Relaxed crystal structures

SrNb6O16 (Amm2), relaxed in r2SCAN+rVV10:
{"group": "Amm2", "cell": {"a": 3.858, "b": 10.325, "c": 14.802}, "sites": [["Sr", "2a", 0, 0, -0.0006], ["Nb", "2b", 0.5, 0, 0.1907], ["Nb", "2b", 0.5, 0, 0.4046], ["Nb", "4e", 0.5, 0.1817, 0.837], ["Nb", "4e", 0.5, 0.1866, 0.584], ["O", "2a", 0, 0, 0.1745], ["O", "2a", 0, 0, 0.3952], ["O", "2b", 0.5, 0, 0.5415], ["O", "2b", 0.5, 0, 0.887], ["O", "4d", 0, 0.1715, 0.8603], ["O", "4d", 0, 0.1868, 0.5859], ["O", "4e", 0.5, 0.1248, 0.2874], ["O", "4e", 0.5, 0.1273, 0.0837], ["O", "4e", 0.5, 0.1468, 0.7143], ["O", "4e", 0.5, 0.1925, 0.4449]]}

Nb2Mo2O11 (C2/m), relaxed in r2SCAN+rVV10:
{"group": "I2/m", "cell": {"a": 3.949, "b": 3.743, "c": 26.493, "beta": 91.62}, "sites": [["O", "2a", 0, 0, 0], ["Nb", "4i", 0.0668, 0, 0.0712], ["O", "4i", 0.5191, 0, 0.0736], ["O", "4i", 0.5075, 0, 0.591], ["Mo", "4i", 0.435, 0, 0.6758], ["O", "4i", 0.0104, 0, 0.1563], ["O", "4i", -0.0025, 0, 0.6689], ["O", "4i", 0.5001, 0, 0.7384]]}

Nb2W2O11 (C2/m), relaxed in r2SCAN+rVV10:
{"group": "I2/m", "cell": {"a": 3.884, "b": 3.755, "c": 26.673, "beta": 91.33}, "sites": [["O", "2a", 0, 0, 0], ["Nb", "4i", 0.054, 0, 0.0709], ["O", "4i", 0.5166, 0, 0.0741], ["O", "4i", 0.5046, 0, 0.5907], ["W", "4i", 0.4541, 0, 0.6761], ["O", "4i", 0.0102, 0, 0.1567], ["O", "4i", -0.0038, 0, 0.6681], ["O", "4i", 0.4995, 0, 0.7391]]}

Nb2WMoO11 (P21/m), relaxed in r2SCAN+rVV10:
{"group": "P2_1/m", "cell": {"a": 3.915, "b": 3.749, "c": 26.59, "beta": 91.49}, "sites": [["O", "2e", 0.2511, 0.25, 0.2502], ["Nb", "2e", 0.1904, 0.25, 0.1792], ["O", "2e", 0.733, 0.25, 0.1766], ["O", "2e", 0.2447, 0.75, 0.1593], ["W", "2e", 0.3012, 0.75, 0.074], ["O", "2e", 0.2403, 0.25, 0.0935], ["O", "2e", 0.7539, 0.75, 0.0817], ["O", "2e", 0.2507, 0.75, 0.0108], ["Nb", "2e", 0.3115, 0.25, 0.3213], ["O", "2e", 0.7691, 0.25, 0.3242], ["O", "2e", 0.2568, 0.75, 0.341], ["Mo", "2e", 0.1891, 0.75, 0.4258], ["O", "2e", 0.2613, 0.25, 0.4064], ["O", "2e", 0.7472, 0.75, 0.4186], ["O", "2e", 0.2501, 0.75, 0.4883]]}

Nb2Mo3O14 (Imm2), relaxed in r2SCAN+rVV10:
{"group": "Imm2", "cell": {"a": 3.737, "b": 33.912, "c": 3.968}, "sites": [["Mo", "2a", 0, 0, -0.07], ["O", "2a", 0, 0, 0.5002], ["O", "2b", 0, 0.5, 0.4986], ["O", "4d", 0, 0.055, 0.0113], ["Nb", "4d", 0, 0.1104, 0.0696], ["O", "4d", 0, 0.1117, 0.519], ["O", "4d", 0, 0.6263, 0.5059], ["Mo", "4d", 0, 0.692, 0.4138], ["O", "4d", 0, 0.1767, -0.0055], ["O", "4d", 0, 0.6869, 0.9801], ["O", "4d", 0, 0.7409, 0.471]]}

Nb2Mo3O14 (Cm), relaxed in r2SCAN+rVV10:
{"group": "Im", "cell": {"a": 3.771, "b": 33.667, "c": 3.961, "beta": 90.11}, "sites": [["Mo", "2a", 0.05, 0, -0.065], ["O", "2a", 0.0179, 0, 0.5032], ["O", "2a", 0.507, 0, 0.0037], ["O", "4b", -0.0202, 0.0548, 0.0162], ["Nb", "4b", -0.0317, 0.1106, 0.0734], ["O", "4b", -0.0329, 0.1119, 0.5238], ["O", "4b", -0.0317, 0.626, 0.5119], ["Mo", "4b", -0.0316, 0.6918, 0.4198], ["O", "4b", -0.0315, 0.1768, -0.0022], ["O", "4b", -0.0318, 0.6868, 0.9852], ["O", "4b", -0.0314, 0.7411, 0.4774]]}

Nb2WMo2O14 (Cm), relaxed in r2SCAN+rVV10:
{"group": "Im", "cell": {"a": 3.761, "b": 33.865, "c": 3.943, "beta": 90.06}, "sites": [["W", "2a", 0.0512, 0, -0.0602], ["O", "2a", 0.0305, 0, 0.497], ["O", "2a", 0.525, 0, -0.0005], ["O", "4b", 0.0054, 0.0551, 0.0108], ["Nb", "4b", -0.003, 0.1107, 0.0648], ["O", "4b", -0.004, 0.1122, 0.5179], ["O", "4b", -0.0031, 0.6262, 0.505], ["Mo", "4b", -0.003, 0.692, 0.4164], ["O", "4b", -0.0029, 0.1769, -0.0066], ["O", "4b", -0.0031, 0.6868, 0.9794], ["O", "4b", -0.0029, 0.741, 0.4719]]}

CrNb2Mo2O14 (Cm), relaxed in r2SCAN+rVV10:
{"group": "Im", "cell": {"a": 3.762, "b": 32.921, "c": 3.973, "beta": 90.11}, "sites": [["Cr", "2a", 0.0976, 0, -0.0956], ["O", "2a", 0.0457, 0, 0.5127], ["O", "2a", 0.5125, 0, -0.0313], ["O", "4b", -0.0058, 0.0506, 0.0189], ["Nb", "4b", -0.0199, 0.1074, 0.0747], ["O", "4b", -0.0218, 0.1087, 0.5239], ["O", "4b", -0.02, 0.6234, 0.5115], ["Mo", "4b", -0.0197, 0.6905, 0.418], ["O", "4b", -0.0197, 0.175, -0.0019], ["O", "4b", -0.02, 0.6855, 0.9851], ["O", "4b", -0.0195, 0.7409, 0.477]]}

NbVO5 (Pmn21), relaxed in r2SCAN+rVV10:
{"group": "Pmn2_1", "cell": {"a": 3.691, "b": 3.998, "c": 12.31}, "sites": [["V", "2a", 0, 0.8983, 0.105], ["Nb", "2a", 0, 0.9215, 0.399], ["O", "2a", 0, 0.502, 0.1015], ["O", "2a", 0, 0.4786, 0.3966], ["O", "2a", 0, -0.0129, 0.244], ["O", "2a", 0, 0.0038, 0.9423], ["O", "2a", 0, 0.0105, 0.5736]]}

NbVO5 (P4/n), relaxed in r2SCAN:
{"group": "P4/n", "origin": 2, "cell": {"a": 6.707, "c": 4.099}, "sites": [["Nb", "2c", 0.25, 0.25, 0.3047], ["V", "2a", 0.25, 0.75, 0], ["O", "2c", 0.25, 0.25, 0.7354], ["O", "8g", 0.0422, 0.7157, 0.7669]]}

Nb3V5O20 (P4), relaxed in r2SCAN:
{"group": "P4", "cell": {"a": 9.35, "c": 4.143}, "sites": [["V", "1a", 0, 0, 0.325], ["O", "1a", 0, 0, 0.7073], ["Nb", "1b", 0.5, 0.5, 0.3262], ["O", "1b", 0.5, 0.5, 0.751], ["Nb", "2c", 0, 0.5, 0.7043], ["O", "2c", 0, 0.5, 0.2791], ["V", "4d", 0.2467, 0.2462, 0.0207], ["O", "4d", 0.1196, -0.157, 0.2392], ["O", "4d", 0.6302, 0.3334, 0.2529], ["O", "4d", 0.6284, -0.1653, 0.7835], ["O", "4d", 0.1268, 0.3327, 0.7823]]}

CrNb4V2SiO20 (P-4), relaxed in r2SCAN:
{"group": "P-4", "cell": {"a": 9.434, "c": 4.059}, "sites": [["Cr", "1a", 0, 0, 0], ["Si", "1c", 0.5, 0.5, 0], ["V", "2g", 0, 0.5, 0.0002], ["Nb", "4h", 0.2612, 0.2586, 0.2955], ["O", "4h", 0.2525, 0.2515, 0.7324], ["O", "4h", 0.085, 0.1165, 0.2266], ["O", "4h", 0.4147, 0.3851, 0.2236], ["O", "4h", 0.3778, 0.0857, 0.2349], ["O", "4h", 0.1199, 0.4121, 0.2364]]}

CrNb2SiO10 (P-4), relaxed in r2SCAN+rVV10:
{"group": "P-4", "cell": {"a": 6.518, "c": 4.055}, "sites": [["Cr", "1a", 0, 0, 0], ["Si", "1c", 0.5, 0.5, 0], ["Nb", "2g", 0, 0.5, 0.2929], ["O", "2g", 0, 0.5, 0.73], ["O", "4h", 0.0596, 0.1929, 0.2368], ["O", "4h", 0.2908, 0.5386, 0.2151]]}

CrNb4V2SiO20 (P2), relaxed in r2SCAN:
{"group": "P2", "cell": {"a": 9.404, "b": 4.076, "c": 9.408, "beta": 90.03}, "sites": [["Cr", "1a", 0, -0.0017, 0], ["V", "1b", 0, -0.0004, 0.5], ["Si", "1c", 0.5, -0.0007, 0], ["V", "1d", 0.5, 0.0009, 0.5], ["Nb", "2e", 0.2588, 0.2958, 0.2445], ["O", "2e", 0.2498, 0.7299, 0.2433], ["O", "2e", 0.0788, 0.2303, 0.1179], ["O", "2e", 0.4186, 0.2403, 0.3772], ["O", "2e", 0.3832, 0.2177, 0.0866], ["O", "2e", 0.1234, 0.2264, 0.4091], ["Nb", "2e", 0.2594, 0.7035, 0.7526], ["O", "2e", 0.251, 0.2694, 0.7553], ["O", "2e", 0.1179, 0.7669, 0.9219], ["O", "2e", 0.3773, 0.7613, 0.5823], ["O", "2e", 0.4114, 0.781, 0.8845], ["O", "2e", 0.0886, 0.773, 0.6252]]}

CrNb4V2SiO20 (P2), relaxed in r2SCAN+rVV10:
{"group": "P2", "cell": {"a": 9.314, "b": 4.039, "c": 9.319, "beta": 90.04}, "sites": [["Cr", "1a", 0, -0.002, 0], ["V", "1b", 0, -0.0005, 0.5], ["Si", "1c", 0.5, -0.0009, 0], ["V", "1d", 0.5, 0.001, 0.5], ["Nb", "2e", 0.2585, 0.2985, 0.2445], ["O", "2e", 0.249, 0.7376, 0.2438], ["O", "2e", 0.0721, 0.2322, 0.1238], ["O", "2e", 0.4261, 0.2427, 0.371], ["O", "2e", 0.3783, 0.221, 0.0809], ["O", "2e", 0.1292, 0.2299, 0.4159], ["Nb", "2e", 0.2593, 0.7006, 0.7516], ["O", "2e", 0.2502, 0.2616, 0.7547], ["O", "2e", 0.1236, 0.7646, 0.9285], ["O", "2e", 0.3707, 0.7592, 0.5747], ["O", "2e", 0.4169, 0.7772, 0.8796], ["O", "2e", 0.0816, 0.7694, 0.6309]]}

CrNb4V2SiO20 (P-4), relaxed in r2SCAN+rVV10:
{"group": "P-4", "cell": {"a": 9.337, "c": 4.023}, "sites": [["Cr", "1a", 0, 0, 0], ["Si", "1c", 0.5, 0.5, 0], ["V", "2g", 0, 0.5, 0.0003], ["Nb", "4h", 0.2615, 0.2577, 0.298], ["O", "4h", 0.2516, 0.2505, 0.7397], ["O", "4h", 0.0775, 0.1231, 0.2291], ["O", "4h", 0.422, 0.3787, 0.2265], ["O", "4h", 0.3706, 0.0775, 0.2371], ["O", "4h", 0.127, 0.4203, 0.2394]]}

CrNb4V2SiO20 (Pm), relaxed in r2SCAN+rVV10:
{"group": "Pm", "cell": {"a": 11.785, "b": 5.502, "c": 6.889, "beta": 90}, "sites": [["Nb", "1a", 0.05, 0, 0.329], ["Nb", "1a", 0.5802, 0, 0.1352], ["Nb", "1b", 0.9422, 0.5, 0.6674], ["Nb", "1b", 0.4509, 0.5, 0.831], ["Cr", "1a", 0.3523, 0, 0.5014], ["Si", "1a", 0.8549, 0, 0.9496], ["V", "1b", 0.6621, 0.5, 0.4562], ["V", "1b", 0.1635, 0.5, 0.0234], ["O", "1a", 0.2151, 0, 0.4687], ["O", "1a", 0.7197, 0, 0.0093], ["O", "1b", 0.8032, 0.5, 0.4946], ["O", "1b", 0.3055, 0.5, 0.9481], ["O", "1a", 0.4183, 0, 0.2933], ["O", "1a", 0.927, 0, 0.1509], ["O", "1b", 0.5935, 0.5, 0.6714], ["O", "1b", 0.0829, 0.5, 0.8161], ["O", "2c", 0.1372, 0.2494, 0.1521], ["O", "2c", 0.6237, 0.2461, 0.3297], ["O", "2c", 0.8795, 0.2433, 0.8267], ["O", "2c", 0.3893, 0.2448, 0.6233], ["O", "2c", 0.0063, 0.2527, 0.4892], ["O", "2c", 0.508, 0.2467, -0.0197]]}

NbVO5 (Pnma), relaxed in r2SCAN+rVV10:
{"group": "Pnma", "cell": {"a": 11.881, "b": 5.548, "c": 6.957}, "sites": [["Nb", "4c", 0.0587, 0.25, 0.3433], ["V", "4c", 0.3458, 0.25, 0.5288], ["O", "4b", 0, 0, 0.5], ["O", "8d", 0.1229, -0.0003, 0.1564], ["O", "4c", 0.2039, 0.25, 0.4739], ["O", "4c", 0.4214, 0.25, 0.3198]]}
